Relaxed point defects in HgCdTeS (R3m)

Each is one defect in a periodic cell, named by the atoms that it adds and removes. Nearby atoms may have rearranged, and its site needn't be the most stable one. Unless it was free, the lattice is the bulk crystal's, which may come from another functional.

One interstitial F atom (Cd23FHg23S23Te23, charge -1), relaxed in r2SCAN+rVV10:
93
Lattice="0 2.5269 14.3403 13.1303 -2.5269 7.1701 10.9419 11.3712 0" pbc="T T T"
S 10.931 11.35 2.524
S 4.321 0.053 2.551
S 6.525 3.789 2.553
S 8.741 7.577 2.566
Cd 4.321 2.562 3.219
Cd 8.713 2.551 3.218
Cd 6.53 6.323 3.166
Cd 10.953 6.335 3.215
Cd 13.115 10.069 3.194
Te 10.933 -1.228 6.039
Te 8.75 2.523 6.047
Te 13.156 2.581 6.004
Te 6.548 6.288 5.994
Te 10.926 6.321 6.05
Te 8.765 10.133 5.988
Te 17.504 10.103 6.008
Te 13.141 10.164 6.029
Te 4.391 2.596 6.056
Te 15.309 6.359 6.07
Hg 2.184 1.344 7.134
Hg 17.516 5.049 7.098
Hg 10.948 8.87 7.129
Hg 6.547 1.237 7.159
Hg 15.297 1.24 7.181
Hg 10.999 1.325 7.153
Hg 8.73 5.06 7.174
Hg 13.134 5.097 7.2
Hg 15.307 8.881 7.19
Hg 19.693 8.863 7.192
Hg 4.404 5.1 7.308
S 10.926 1.244 9.712
S 2.147 1.269 9.698
S 6.531 1.266 9.723
S 15.257 1.265 9.735
S 8.76 4.991 9.725
S 17.489 5.065 9.709
S 10.97 8.843 9.688
S 15.333 8.853 9.741
S 19.667 8.851 9.743
S 4.36 5.126 9.811
S 13.116 5.051 9.752
Cd 8.835 7.517 10.336
Cd 21.867 7.587 10.334
Cd 8.723 0.013 10.358
Cd 13.093 -0.037 10.382
Cd 10.946 3.75 10.392
Cd 2.191 3.801 10.361
Cd 6.521 3.799 10.372
Cd 15.323 3.802 10.353
Cd 13.146 7.594 10.352
Cd 17.503 7.563 10.434
Cd 10.893 11.372 10.367
Cd 15.273 11.383 10.353
Te 8.815 -0.029 13.18
Te 13.061 -0.013 13.214
Te 15.352 3.726 13.179
Te 2.164 3.78 13.199
Te 6.615 3.754 13.209
Te 10.955 3.826 13.219
Te 8.719 7.605 13.18
Te 13.113 7.611 13.181
Te 11.029 11.312 13.21
Te 15.297 11.407 13.179
Te 17.498 7.579 13.253
Hg 8.808 2.468 14.345
Hg 13.137 2.528 14.326
Hg 4.389 2.567 14.337
Hg 6.571 6.276 14.339
Hg 15.266 6.26 14.26
Hg 19.736 6.289 14.269
Hg 10.906 6.373 14.328
Hg 8.798 10.135 14.346
Hg 17.508 10.162 14.266
Hg 10.901 13.846 14.294
Hg 13.228 10.078 14.466
Hg 21.877 10.053 14.473
S 15.133 6.208 16.792
S 19.829 6.2 16.795
S 17.475 10.282 16.797
S 13.073 2.456 16.884
S 8.756 2.559 16.893
S 10.875 6.336 16.886
S 21.774 10.023 16.976
S 13.182 10.062 16.976
Cd 10.892 1.182 17.543
Cd 6.536 1.365 17.502
Cd 13.005 4.98 17.5
Cd 17.478 5.323 17.575
Cd 15.536 8.685 17.571
Cd 19.413 8.676 17.573
F 17.477 7.564 18.104
Te 17.504 5.012 20.413
Te 19.733 8.869 20.407

One interstitial N atom (Cd12Hg12NS12Te12, charge -3), loosely relaxed in r2SCAN+rVV10:
49
Lattice="-8.7535 2.5269 -7.1701 -2.1884 -8.8442 -7.1701 -10.9419 1.2635 7.1701" pbc="T T T"
S -10.877 -6.444 -11.653
Cd -10.295 -3.993 -10.898
Te -15.264 -3.865 -8.392
Te -4.351 -7.412 -8.269
Te -8.667 -7.214 -8.256
Te -8.869 0.044 -8.325
Te -10.419 -4.122 -7.941
Hg -11.159 -1.504 -7.567
Hg -6.757 -1.59 -7.535
Hg -17.472 -5.157 -7.278
Hg -12.975 -4.889 -7.228
Hg -8.911 2.517 -7.01
Hg -4.59 -4.876 -6.811
Hg -8.22 -4.562 -6.253
N -6.25 -4.69 -5.409
S -15.202 -1.12 -4.946
S -6.827 -1.259 -4.836
S -19.501 -1.164 -4.782
S -11.142 -1.195 -4.809
S -17.515 -5.113 -4.714
S -13.113 2.474 -4.743
S -13.304 -4.982 -4.636
Cd -17.297 -2.446 -4.377
Cd -6.062 -6.441 -4.11
Cd -5.213 -3.194 -4.125
Cd -15.384 -6.395 -3.96
Cd -13.225 -2.465 -3.959
Cd -10.986 1.228 -3.97
Cd -15.328 1.319 -4.02
S -3.683 -5.364 -3.911
Cd -9.038 -2.37 -3.949
Cd -6.511 1.1 -3.903
Cd -11.225 -6.25 -3.843
S -9.133 -4.918 -3.833
Te -17.544 -2.717 -1.683
Te -4.4 -2.438 -1.432
Te -15.387 1.146 -1.186
Te -13.365 -2.546 -1.085
Te -8.863 -2.256 -1.088
Te -10.974 1.31 -1.136
Te -11.024 -6.392 -0.975
Hg -6.642 -3.755 -0.421
Hg -11.049 -3.748 -0.186
Hg -4.4 0.033 -0.192
Hg -8.585 0.292 0.008
Hg -13.129 0 0.057
S -13.174 -0.012 2.565
S -8.777 0.098 2.576
Cd -10.982 -1.187 3.159

One interstitial N atom (Cd12Hg12NS12Te12, charge -1), loosely relaxed in r2SCAN+rVV10:
49
Lattice="-8.7535 2.5269 -7.1701 -2.1884 -8.8442 -7.1701 -10.9419 1.2635 7.1701" pbc="T T T"
S -10.822 -6.288 -11.755
Cd -10.681 -3.727 -11.228
Te -11.121 -3.85 -8.437
Te -8.683 0.028 -8.354
Te -4.299 -7.6 -8.305
Te -15.289 -3.843 -8.287
Te -6.603 -3.84 -8.26
Te -8.722 -7.3 -8.218
Hg -10.958 -1.285 -7.51
Hg -15.108 -1.297 -7.189
Hg -17.464 -5.081 -7.068
Hg -8.722 2.5 -7.112
Hg -13.284 -5.184 -7.033
Hg -8.991 -4.72 -6.967
S -11.173 -1.05 -4.889
S -13.084 2.353 -4.782
S -4.155 -5.214 -4.678
S -19.512 -1.15 -4.655
S -6.781 -1.111 -4.676
S -15.315 -1.249 -4.632
S -17.378 -5.064 -4.53
S -12.959 -4.982 -4.538
S -8.865 -4.575 -4.491
Cd -6.235 -6.659 -4.06
Cd -15.129 -6.334 -3.97
Cd -13.133 -2.453 -3.964
Cd -9.079 -2.032 -3.954
Cd -10.857 1.347 -3.984
Cd -10.797 -6.276 -3.858
N -7.359 -4.827 -3.931
Cd -17.453 -2.533 -3.931
Cd -15.262 1.243 -3.923
Cd -6.46 1.304 -3.862
Cd -5.771 -3.315 -3.779
Te -4.386 -2.465 -1.437
Te -8.624 -2.497 -1.16
Te -10.872 1.21 -1.157
Te -13.109 -2.479 -1.139
Te -15.234 1.258 -1.091
Te -10.875 -6.301 -1.035
Hg -4.43 0.015 -0.222
Hg -10.866 -3.695 -0.07
Hg -17.464 -0.033 -0.053
Hg -15.314 -3.799 -0.016
Hg -8.602 0.012 -0.031
Hg -13.071 -0.008 0.141
S -8.583 0.088 2.547
S -12.982 0.061 2.61
Cd -10.815 -1.114 3.138

One interstitial N atom (Cd12Hg12NS12Te12, charge +1), loosely relaxed in r2SCAN+rVV10:
49
Lattice="-8.7535 2.5269 -7.1701 -2.1884 -8.8442 -7.1701 -10.9419 1.2635 7.1701" pbc="T T T"
N -10.357 -6.617 -11.909
Cd -11.022 -3.301 -11.063
S -11.357 -6.165 -10.719
Te -6.546 -3.855 -8.384
Te -15.182 -3.809 -8.378
Te -10.82 -3.706 -8.297
Te -8.696 -0.035 -8.321
Te -4.182 -7.717 -8.211
Hg -12.994 -5.096 -7.248
Hg -8.69 -5.146 -7.159
Hg -17.364 -5.031 -7.223
Hg -10.977 -1.143 -7.172
Hg -8.664 2.361 -6.871
S -4.453 -4.981 -4.78
S -17.292 -5.073 -4.661
S -13.05 -5.05 -4.678
S -19.676 -1.261 -4.706
S -15.324 -1.28 -4.669
S -6.528 -1.296 -4.694
S -8.762 -5.005 -4.636
S -10.972 -1.221 -4.633
Cd -6.291 1.205 -4.095
Cd -10.908 -6.313 -3.96
Cd -6.586 -6.291 -4.028
Cd -17.5 -2.561 -4.04
Cd -13.143 -2.546 -4.028
Cd -8.743 -2.466 -4.007
Cd -4.375 -2.518 -4.012
Cd -15.415 1.232 -4.044
Cd -11.446 1.207 -3.954
Cd -15.162 -6.339 -3.903
Te -6.642 1.272 -1.254
Te -8.753 -2.599 -1.185
Te -13.069 -2.481 -1.193
Te -4.391 -2.499 -1.192
Te -10.961 1.207 -1.17
Te -15.298 1.274 -1.197
Te -10.926 -6.469 -1.118
Hg -15.267 -3.848 -0.212
Hg -4.422 0.105 -0.213
Hg -10.972 -3.921 -0.118
Hg -17.456 -0.094 -0.07
Hg -6.556 -3.826 -0.049
Hg -8.761 -0.106 -0.042
Hg -13.239 -0.025 0.06
S -4.591 0.072 2.39
S -8.783 0.019 2.499
S -13.089 -0.007 2.57
Cd -10.913 -1.281 3.17

One interstitial N atom (Cd12Hg12NS12Te12, charge -2, atomic moments summing to 0.7 μB), relaxed in r2SCAN+rVV10:
49
Lattice="-8.7535 2.5269 -7.1701 -2.1884 -8.8442 -7.1701 -10.9419 1.2635 7.1701" pbc="T T T"
S -11.024 -6.367 -11.943
Cd -10.974 -3.925 -11.159
Te -6.567 -3.798 -8.446
Te -10.954 -3.916 -8.307
Te -4.372 -7.112 -8.174
Te -15.439 -3.74 -8.247
Te -8.341 -0.241 -8.178
Hg -10.743 -1.329 -7.376
Hg -13.25 -5.149 -7.341
Hg -17.654 -5.136 -7.206
Hg -8.659 -5.003 -7.122
S -10.976 -1.229 -4.778
S -13.12 2.475 -4.777
S -13.079 -5.009 -4.742
S -15.362 -1.286 -4.706
S -17.544 -5.115 -4.643
S -8.757 -5.056 -4.586
S -19.769 -1.263 -4.648
S -4.448 -5.291 -4.332
S -6.798 -1.208 -4.347
Cd -17.59 -2.572 -4.109
Cd -13.125 -2.51 -4.144
Cd -15.306 1.261 -4.141
Cd -10.947 -6.319 -3.996
Cd -10.965 1.248 -3.984
Cd -6.696 1.302 -3.986
Cd -6.639 -6.476 -3.911
Cd -8.92 -2.509 -3.913
Cd -4.365 -2.521 -3.896
Cd -15.224 -6.148 -3.846
Te -13.026 -2.429 -1.355
Te -15.18 1.308 -1.352
Te -11.086 -6.403 -1.161
Te -8.771 -2.654 -1.078
Te -4.181 -2.413 -1.132
Te -11.2 1.122 -1.108
Te -6.677 1.309 -1.134
Hg -0.384 -0.229 -0.354
Hg -8.903 -0.05 -0.17
Hg -4.33 0.203 -0.205
Hg -6.384 -3.681 -0.104
Hg -11.091 -3.88 -0.041
Hg -17 -0.181 0.345
Hg -15.218 -3.271 0.356
Hg -13.314 -0.11 0.401
N -15.122 -1.156 1.143
S -8.693 0.025 2.428
S -12.784 0.203 2.912
Cd -10.752 -1.264 3.32

One interstitial N atom (Cd12Hg12NS12Te12, atomic moments summing to 0.7 μB), loosely relaxed in r2SCAN+rVV10:
49
Lattice="-8.7535 2.5269 -7.1701 -2.1884 -8.8442 -7.1701 -10.9419 1.2635 7.1701" pbc="T T T"
N -10.203 -6.669 -12.15
S -11.261 -6.179 -10.976
Cd -11.034 -3.518 -11.019
Te -6.535 -3.866 -8.378
Te -15.208 -3.8 -8.371
Te -8.752 -0.074 -8.386
Te -4.192 -7.729 -8.187
Te -10.909 -3.656 -8.201
Hg -17.376 -5.073 -7.24
Hg -13.048 -5.071 -7.165
Hg -8.745 -5.091 -7.223
Hg -6.589 -1.352 -7.235
Hg -10.988 -1.126 -7.093
S -17.258 -5.066 -4.673
S -8.75 -5.01 -4.673
S -4.433 -5.01 -4.724
S -19.711 -1.306 -4.676
S -15.329 -1.269 -4.66
S -6.535 -1.34 -4.683
S -13.062 -5.029 -4.608
S -10.965 -1.183 -4.563
Cd -6.234 1.167 -4.144
Cd -10.895 -6.32 -4.021
Cd -6.591 -6.292 -4.024
Cd -17.505 -2.559 -4.03
Cd -4.378 -2.554 -3.98
Cd -13.14 -2.51 -3.985
Cd -8.762 -2.488 -3.986
Cd -15.42 1.247 -4.017
Cd -15.164 -6.347 -3.864
Cd -11.311 1.302 -3.917
Te -6.618 1.297 -1.298
Te -10.851 -6.381 -1.196
Te -8.779 -2.588 -1.162
Te -13.119 -2.467 -1.153
Te -4.399 -2.487 -1.155
Te -15.342 1.237 -1.174
Te -11.007 1.246 -1.08
Hg -4.445 0.116 -0.162
Hg -15.278 -3.872 -0.141
Hg -11.021 -3.882 -0.077
Hg -8.754 -0.053 -0.106
Hg -6.569 -3.816 -0.047
Hg -13.196 0.025 0.082
Hg -19.484 3.613 0.082
S -4.575 0.062 2.434
S -8.791 0.01 2.467
S -13.122 -0.013 2.607
Cd -10.932 -1.305 3.12

One interstitial Co atom (Cd12CoHg12S12Te12, charge +3, atomic moments summing to 2 μB), loosely relaxed in r2SCAN+rVV10:
49
Lattice="-8.7535 2.5269 -7.1701 -2.1884 -8.8442 -7.1701 -10.9419 1.2635 7.1701" pbc="T T T"
S -10.913 -6.298 -11.749
Cd -10.899 -3.761 -11.195
Te -10.924 -3.838 -8.352
Te -8.867 0.039 -8.355
Te -4.381 -7.698 -8.344
Te -6.633 -3.811 -8.329
Te -15.173 -3.665 -8.333
Hg -13.123 -5.146 -7.203
Hg -4.461 -4.976 -7.181
Hg -8.803 -5.062 -7.065
Hg -21.752 -4.997 -7.083
Hg -17.348 -4.807 -7.091
Hg -11.047 -1.448 -7.073
Hg -15.422 -1.299 -6.976
S -13.109 -5.056 -4.663
S -4.369 -5.097 -4.653
S -6.606 -1.225 -4.653
S -17.472 -4.994 -4.585
S -8.763 -5.048 -4.564
S -19.631 -1.26 -4.599
S -10.934 -1.239 -4.579
S -13.106 2.542 -4.56
S -15.224 -1.199 -4.502
Cd -15.293 -6.259 -4.088
Cd -4.48 -2.58 -4.133
Cd -10.964 -6.322 -4.002
Cd -6.578 -6.302 -4.004
Cd -13.077 -2.57 -3.957
Cd -17.431 -2.475 -3.977
Cd -8.764 -2.525 -4.015
Cd -6.522 1.292 -4.02
Cd -15.33 1.344 -3.947
Cd -10.9 1.29 -3.944
Co -2.223 -1.277 -2.275
Te -10.872 -6.293 -1.152
Te -8.602 -2.452 -1.171
Te -4.317 -2.459 -1.21
Te -6.593 1.325 -1.174
Te -13.024 -2.818 -1.12
Te -11.063 1.187 -1.118
Te -15.495 1.516 -1.11
Hg -13.471 -0.203 -0.678
Hg -17.47 -0.08 -0.012
Hg -8.813 0.061 -0.024
Hg -10.674 -3.796 0.059
Hg -4.582 0.054 0.123
S -8.745 0.028 2.514
S -13.158 -0.015 2.601
Cd -10.878 -1.271 3.077

One interstitial Co atom (Cd12CoHg12S12Te12, charge +1, atomic moments summing to 1.9 μB), relaxed in r2SCAN+rVV10:
49
Lattice="-8.7535 2.5269 -7.1701 -2.1884 -8.8442 -7.1701 -10.9419 1.2635 7.1701" pbc="T T T"
S -10.945 -6.299 -11.823
Cd -10.958 -3.775 -11.202
Te -4.442 -7.684 -8.361
Te -10.939 -3.843 -8.37
Te -15.315 -3.726 -8.401
Te -8.885 0.031 -8.357
Te -6.512 -3.743 -8.192
Hg -13.146 -5.1 -7.257
Hg -8.731 -5.014 -7.18
Hg -11.034 -1.351 -7.236
Hg -17.542 -4.889 -7.124
Hg -15.304 -1.245 -6.492
S -13.159 -5.048 -4.693
S -4.378 -5.049 -4.683
S -10.963 -1.24 -4.684
S -6.581 -1.236 -4.687
S -13.138 2.523 -4.688
S -8.782 -5.051 -4.64
S -17.506 -5.014 -4.602
S -19.677 -1.251 -4.597
Cd -10.985 -6.321 -4.061
Cd -6.569 -6.327 -4.112
Cd -8.78 -2.498 -4.108
Cd -4.369 -2.5 -4.144
S -15.297 -1.233 -4.132
Cd -15.327 -6.328 -4.02
Cd -10.938 1.285 -4.01
Cd -6.579 1.272 -4.03
Cd -13.013 -2.6 -3.878
Cd -15.341 1.428 -3.884
Cd -17.609 -2.568 -3.806
Co -6.572 -3.776 -1.785
Te -4.426 -2.541 -1.262
Te -10.979 -6.304 -1.212
Te -8.702 -2.514 -1.226
Te -11.053 1.222 -1.185
Te -6.624 1.33 -1.198
Te -13.034 -2.628 -1.072
Te -15.367 1.423 -1.076
Hg -15.292 -3.925 -0.082
Hg -13.302 -0.084 -0.117
Hg -4.525 -0.016 -0.069
Hg -17.618 0.118 -0.087
Hg -8.819 0.058 -0.083
Hg -13.138 -7.562 -0.02
Hg -10.815 -3.851 0.052
S -13.138 0.017 2.455
S -8.781 0.004 2.48
Cd -10.974 -1.234 3.152

One interstitial Co atom (Cd12CoHg12S12Te12, charge -1), loosely relaxed in r2SCAN+rVV10:
49
Lattice="-8.7535 2.5269 -7.1701 -2.1884 -8.8442 -7.1701 -10.9419 1.2635 7.1701" pbc="T T T"
S -10.979 -6.341 -11.919
Cd -10.866 -3.852 -11.157
Te -14.984 -3.853 -8.534
Te -4.47 -7.772 -8.365
Te -8.968 0.023 -8.371
Te -8.76 -7.08 -8.343
Te -10.512 -4.047 -8.334
Te -6.899 -3.98 -7.884
Hg -11.283 -1.501 -7.629
Hg -12.839 -5.072 -7.247
Hg -17.2 -4.798 -7.161
Hg -15.628 -1.441 -6.374
Hg -9.458 -5.456 -5.679
S -11.091 -1.256 -4.943
S -4.153 -5.119 -4.814
S -6.511 -1.045 -4.817
S -13.294 -5.088 -4.692
S -17.51 -4.936 -4.631
S -19.593 -1.323 -4.627
Cd -6.264 -6.545 -4.265
Cd -4.45 -2.571 -4.252
Cd -8.802 -2.161 -4.266
Cd -11.005 1.224 -4.122
Cd -15.444 -6.403 -4.03
S -15.337 -1.273 -3.955
Cd -6.58 1.352 -3.992
Cd -11.286 -6.516 -3.934
Cd -13.032 -2.61 -3.905
Cd -15.343 1.394 -3.903
S -7.574 -4.377 -3.638
Cd -17.585 -2.573 -3.515
Co -6.919 -3.998 -1.65
Te -4.785 -2.757 -1.417
Te -8.649 -2.218 -1.366
Te -11.022 1.223 -1.256
Te -10.776 -6.231 -1.18
Te -12.997 -2.722 -1.093
Te -15.429 1.48 -1.093
Hg -4.757 -0.17 -0.45
Hg -15.412 -3.858 -0.276
Hg -13.325 -0.107 -0.305
Hg -17.62 -0.044 -0.279
Hg -13.013 -7.511 -0.147
Hg -8.625 0.256 -0.098
Hg -10.578 -3.671 0.009
S -4.444 -0.135 2.231
S -13.188 -0.034 2.34
S -8.861 -0.121 2.467
Cd -11.071 -1.322 3.133

One interstitial Co atom (Cd12CoHg12S12Te12, atomic moments summing to 1 μB), relaxed in r2SCAN+rVV10:
49
Lattice="-8.7535 2.5269 -7.1701 -2.1884 -8.8442 -7.1701 -10.9419 1.2635 7.1701" pbc="T T T"
S -10.925 -6.309 -11.851
Cd -10.934 -3.787 -11.213
Te -15.21 -3.789 -8.516
Te -4.424 -7.729 -8.373
Te -10.905 -3.837 -8.378
Te -8.908 0.033 -8.375
Te -6.502 -3.754 -8.132
Hg -11.174 -1.285 -7.353
Hg -13.106 -5.114 -7.231
Hg -8.734 -5.039 -7.173
Hg -17.369 -4.807 -7.116
Hg -15.486 -1.36 -6.234
S -10.966 -1.234 -4.778
S -13.117 2.489 -4.778
S -4.332 -5.063 -4.738
S -13.112 -5.045 -4.671
S -6.552 -1.223 -4.739
S -17.475 -5.008 -4.59
S -8.74 -5.048 -4.632
S -19.638 -1.259 -4.593
Cd -6.52 -6.363 -4.179
Cd -8.771 -2.469 -4.175
Cd -4.335 -2.503 -4.183
Cd -15.291 -6.338 -4.026
Cd -10.931 -6.312 -4.023
Cd -10.93 1.269 -4.041
Cd -6.56 1.264 -4.039
Cd -12.97 -2.577 -3.865
S -15.26 -1.23 -3.855
Cd -15.283 1.426 -3.868
Cd -17.595 -2.578 -3.734
Co -6.732 -3.885 -1.446
Te -4.589 -2.646 -1.379
Te -8.696 -2.426 -1.342
Te -10.893 -6.291 -1.175
Te -11.029 1.218 -1.206
Te -6.588 1.322 -1.206
Te -12.962 -2.668 -1.053
Te -15.363 1.479 -1.056
Hg -4.512 -0.185 -0.183
Hg -13.314 -0.103 -0.186
Hg -13.072 -7.549 -0.057
Hg -15.243 -3.95 -0.141
Hg -17.613 0.143 -0.142
Hg -8.802 0.061 -0.06
Hg -10.656 -3.796 0.049
S -13.097 0.02 2.403
S -8.739 0.011 2.5
Cd -10.948 -1.23 3.141

One interstitial Co atom (Cd12CoHg12S12Te12, charge +2, atomic moments summing to 2.7 μB), loosely relaxed in r2SCAN+rVV10:
49
Lattice="-8.7535 2.5269 -7.1701 -2.1884 -8.8442 -7.1701 -10.9419 1.2635 7.1701" pbc="T T T"
S -10.925 -6.302 -11.746
Cd -10.913 -3.772 -11.158
Te -4.366 -7.699 -8.329
Te -10.892 -3.856 -8.326
Te -6.555 -3.774 -8.321
Te -15.16 -3.725 -8.336
Te -8.86 0.068 -8.332
Hg -13.079 -5.146 -7.178
Hg -4.413 -5.032 -7.181
Hg -21.709 -4.957 -7.081
Hg -8.705 -5.01 -7.082
Hg -17.335 -4.824 -7.08
Hg -11.032 -1.413 -7.133
Hg -15.476 -1.344 -7.027
S -13.105 -5.057 -4.642
S -4.373 -5.109 -4.646
S -17.483 -5.009 -4.572
S -8.75 -5.046 -4.57
S -19.65 -1.256 -4.583
S -10.945 -1.241 -4.612
S -6.618 -1.224 -4.648
S -13.118 2.524 -4.612
S -15.253 -1.217 -4.538
Cd -4.493 -2.587 -4.123
Cd -15.295 -6.259 -4.049
Cd -10.946 -6.313 -3.978
Cd -6.581 -6.334 -4.004
Cd -13.09 -2.555 -3.973
Cd -17.456 -2.488 -3.965
Cd -8.782 -2.523 -4.005
Cd -15.331 1.327 -3.974
Cd -10.919 1.283 -3.963
Cd -6.542 1.285 -3.983
Co -2.285 -1.313 -2.264
Te -4.394 -2.528 -1.223
Te -8.632 -2.418 -1.169
Te -6.595 1.356 -1.151
Te -10.841 -6.264 -1.14
Te -13.021 -2.8 -1.135
Te -11.067 1.196 -1.132
Te -15.493 1.515 -1.135
Hg -13.459 -0.186 -0.682
Hg -17.497 -0.022 -0.014
Hg -4.551 0.013 0.037
Hg -8.806 0.098 -0.013
Hg -10.678 -3.759 0.073
S -8.752 0.034 2.525
S -13.169 -0.015 2.612
Cd -10.886 -1.265 3.117

One interstitial Ni atom (Cd12Hg12NiS12Te12, charge +2, atomic moments summing to 1.6 μB), relaxed in r2SCAN+rVV10:
49
Lattice="-8.7535 2.5269 -7.1701 -2.1884 -8.8442 -7.1701 -10.9419 1.2635 7.1701" pbc="T T T"
S -10.895 -6.307 -11.71
Cd -10.886 -3.759 -11.15
Te -4.327 -7.649 -8.375
Te -8.766 0.04 -8.371
Te -15.242 -3.753 -8.279
Te -10.887 -3.84 -8.308
Te -6.539 -3.788 -8.304
Hg -13.095 -5.125 -7.194
Hg -21.743 -5 -7.054
Hg -17.44 -5.002 -7.136
Hg -8.699 -5.04 -7.091
Hg -4.409 -5.044 -7.081
Hg -10.945 -1.436 -7.061
Hg -6.533 -1.32 -7.073
Hg -15.427 -1.337 -7.008
S -13.101 -5.073 -4.644
S -8.747 -5.066 -4.565
S -4.357 -5.078 -4.564
S -17.457 -5.041 -4.592
S -19.642 -1.256 -4.601
S -6.561 -1.256 -4.558
S -13.108 2.534 -4.552
S -10.912 -1.275 -4.549
S -15.258 -1.247 -4.519
Cd -15.279 -6.36 -4.108
Cd -4.336 -2.52 -4.064
Cd -10.949 -6.338 -3.99
Cd -13.096 -2.58 -3.953
Cd -17.469 -2.523 -3.972
Cd -15.327 1.291 -3.952
Cd -10.91 1.265 -3.965
Cd -6.498 1.274 -3.969
Cd -6.57 -6.308 -3.937
Cd -8.734 -2.559 -3.938
Te -4.354 -2.54 -1.171
Te -10.882 -6.305 -1.135
Te -13.106 -2.673 -1.121
Te -8.675 -2.497 -1.11
Te -10.987 1.212 -1.14
Te -15.404 1.334 -1.12
Te -6.555 1.306 -1.128
Ni -2.22 -1.306 -0.686
Hg -13.253 -0.097 -0.165
Hg -10.853 -3.79 0.023
Hg -8.775 0.041 -0.01
Hg -4.506 0.04 0.105
S -13.125 -0.017 2.429
S -8.738 0.005 2.535
Cd -10.943 -1.241 3.065

One interstitial Ni atom (Cd12Hg12NiS12Te12, charge +4, atomic moments summing to 3.1 μB), loosely relaxed in r2SCAN+rVV10:
49
Lattice="-8.7535 2.5269 -7.1701 -2.1884 -8.8442 -7.1701 -10.9419 1.2635 7.1701" pbc="T T T"
S -10.869 -6.331 -11.819
Cd -10.504 -3.983 -11.022
Te -11.216 -3.495 -8.364
Te -4.372 -7.663 -8.303
Te -6.661 -3.652 -8.274
Te -8.673 0.017 -8.309
Te -15.375 -3.752 -8.171
Hg -9.176 -5.032 -7.515
Hg -17.573 -5.185 -7.085
Hg -13.232 -5.14 -7.125
Hg -15.311 -1.198 -7.085
Hg -10.856 -1.016 -6.986
Ni -6.768 -4.825 -5.978
S -8.664 -4.961 -4.761
S -4.85 -4.845 -4.823
S -17.434 -5.048 -4.555
S -13.064 -5.029 -4.602
S -15.228 -1.269 -4.558
S -19.543 -1.247 -4.614
S -13.091 2.452 -4.563
S -10.879 -1.237 -4.517
S -6.54 -1.163 -4.548
Cd -17.376 -2.545 -4.112
Cd -15.234 -6.308 -3.976
Cd -10.941 -6.337 -4.026
Cd -13.051 -2.531 -3.962
Cd -8.684 -2.466 -3.959
Cd -4.371 -2.425 -3.987
Cd -15.298 1.234 -3.954
Cd -10.87 1.289 -3.944
Cd -6.5 1.321 -3.932
Cd -6.618 -6.521 -3.751
Te -10.821 -6.282 -1.172
Te -4.341 -2.553 -1.138
Te -13.093 -2.462 -1.114
Te -8.712 -2.543 -1.122
Te -15.195 1.205 -1.112
Te -6.521 1.241 -1.08
Te -10.84 1.259 -1.11
Hg -15.28 -3.847 -0.251
Hg -13.045 -7.541 -0.035
Hg -10.981 -3.805 0.009
Hg -8.752 -0.082 0.093
Hg -4.391 -0.088 0.087
Hg -13.037 0.011 0.134
Hg -17.449 0.161 0.129
S -13.071 0.005 2.635
S -8.688 0.001 2.607
Cd -10.89 -1.255 3.194

One interstitial Ni atom (Cd12Hg12NiS12Te12, charge +1, atomic moments summing to 0.9 μB), relaxed in r2SCAN+rVV10:
49
Lattice="-8.7535 2.5269 -7.1701 -2.1884 -8.8442 -7.1701 -10.9419 1.2635 7.1701" pbc="T T T"
S -10.898 -6.288 -11.754
Cd -10.902 -3.754 -11.147
Te -4.389 -7.609 -8.382
Te -8.782 0.009 -8.381
Te -10.923 -3.757 -8.301
Te -6.583 -3.8 -8.303
Te -15.26 -3.728 -8.283
Hg -13.108 -5.096 -7.203
Hg -17.45 -5.003 -7.173
Hg -8.789 -5.068 -7.138
Hg -4.457 -5.076 -7.115
Hg -21.8 -5.002 -7.133
Hg -6.622 -1.321 -7.117
Hg -15.357 -1.289 -7.007
Hg -11 -1.335 -7.02
S -13.121 -5.058 -4.647
S -8.765 -5.056 -4.594
S -4.366 -5.059 -4.587
S -17.477 -5.025 -4.621
S -19.657 -1.249 -4.623
S -6.567 -1.246 -4.589
S -10.924 -1.266 -4.511
S -15.27 -1.234 -4.509
S -13.127 2.55 -4.514
Cd -15.306 -6.339 -4.087
Cd -4.351 -2.508 -4.068
Cd -10.965 -6.329 -3.984
Cd -17.486 -2.513 -3.968
Cd -10.9 1.292 -3.985
Cd -6.518 1.285 -3.976
Cd -6.578 -6.278 -3.947
Cd -13.112 -2.571 -3.923
Cd -8.73 -2.55 -3.947
Cd -15.348 1.304 -3.924
Te -4.383 -2.531 -1.202
Te -10.98 1.241 -1.151
Te -10.907 -6.294 -1.142
Te -13.141 -2.637 -1.102
Te -8.667 -2.506 -1.115
Te -15.419 1.312 -1.104
Te -6.532 1.273 -1.13
Ni -2.194 -1.265 -0.796
Hg -13.241 -0.062 -0.157
Hg -10.867 -3.761 -0.007
Hg -8.779 0.039 -0.032
Hg -4.477 -0.016 0.147
S -13.131 0.002 2.433
S -8.755 0.012 2.523
Cd -10.958 -1.24 3.082
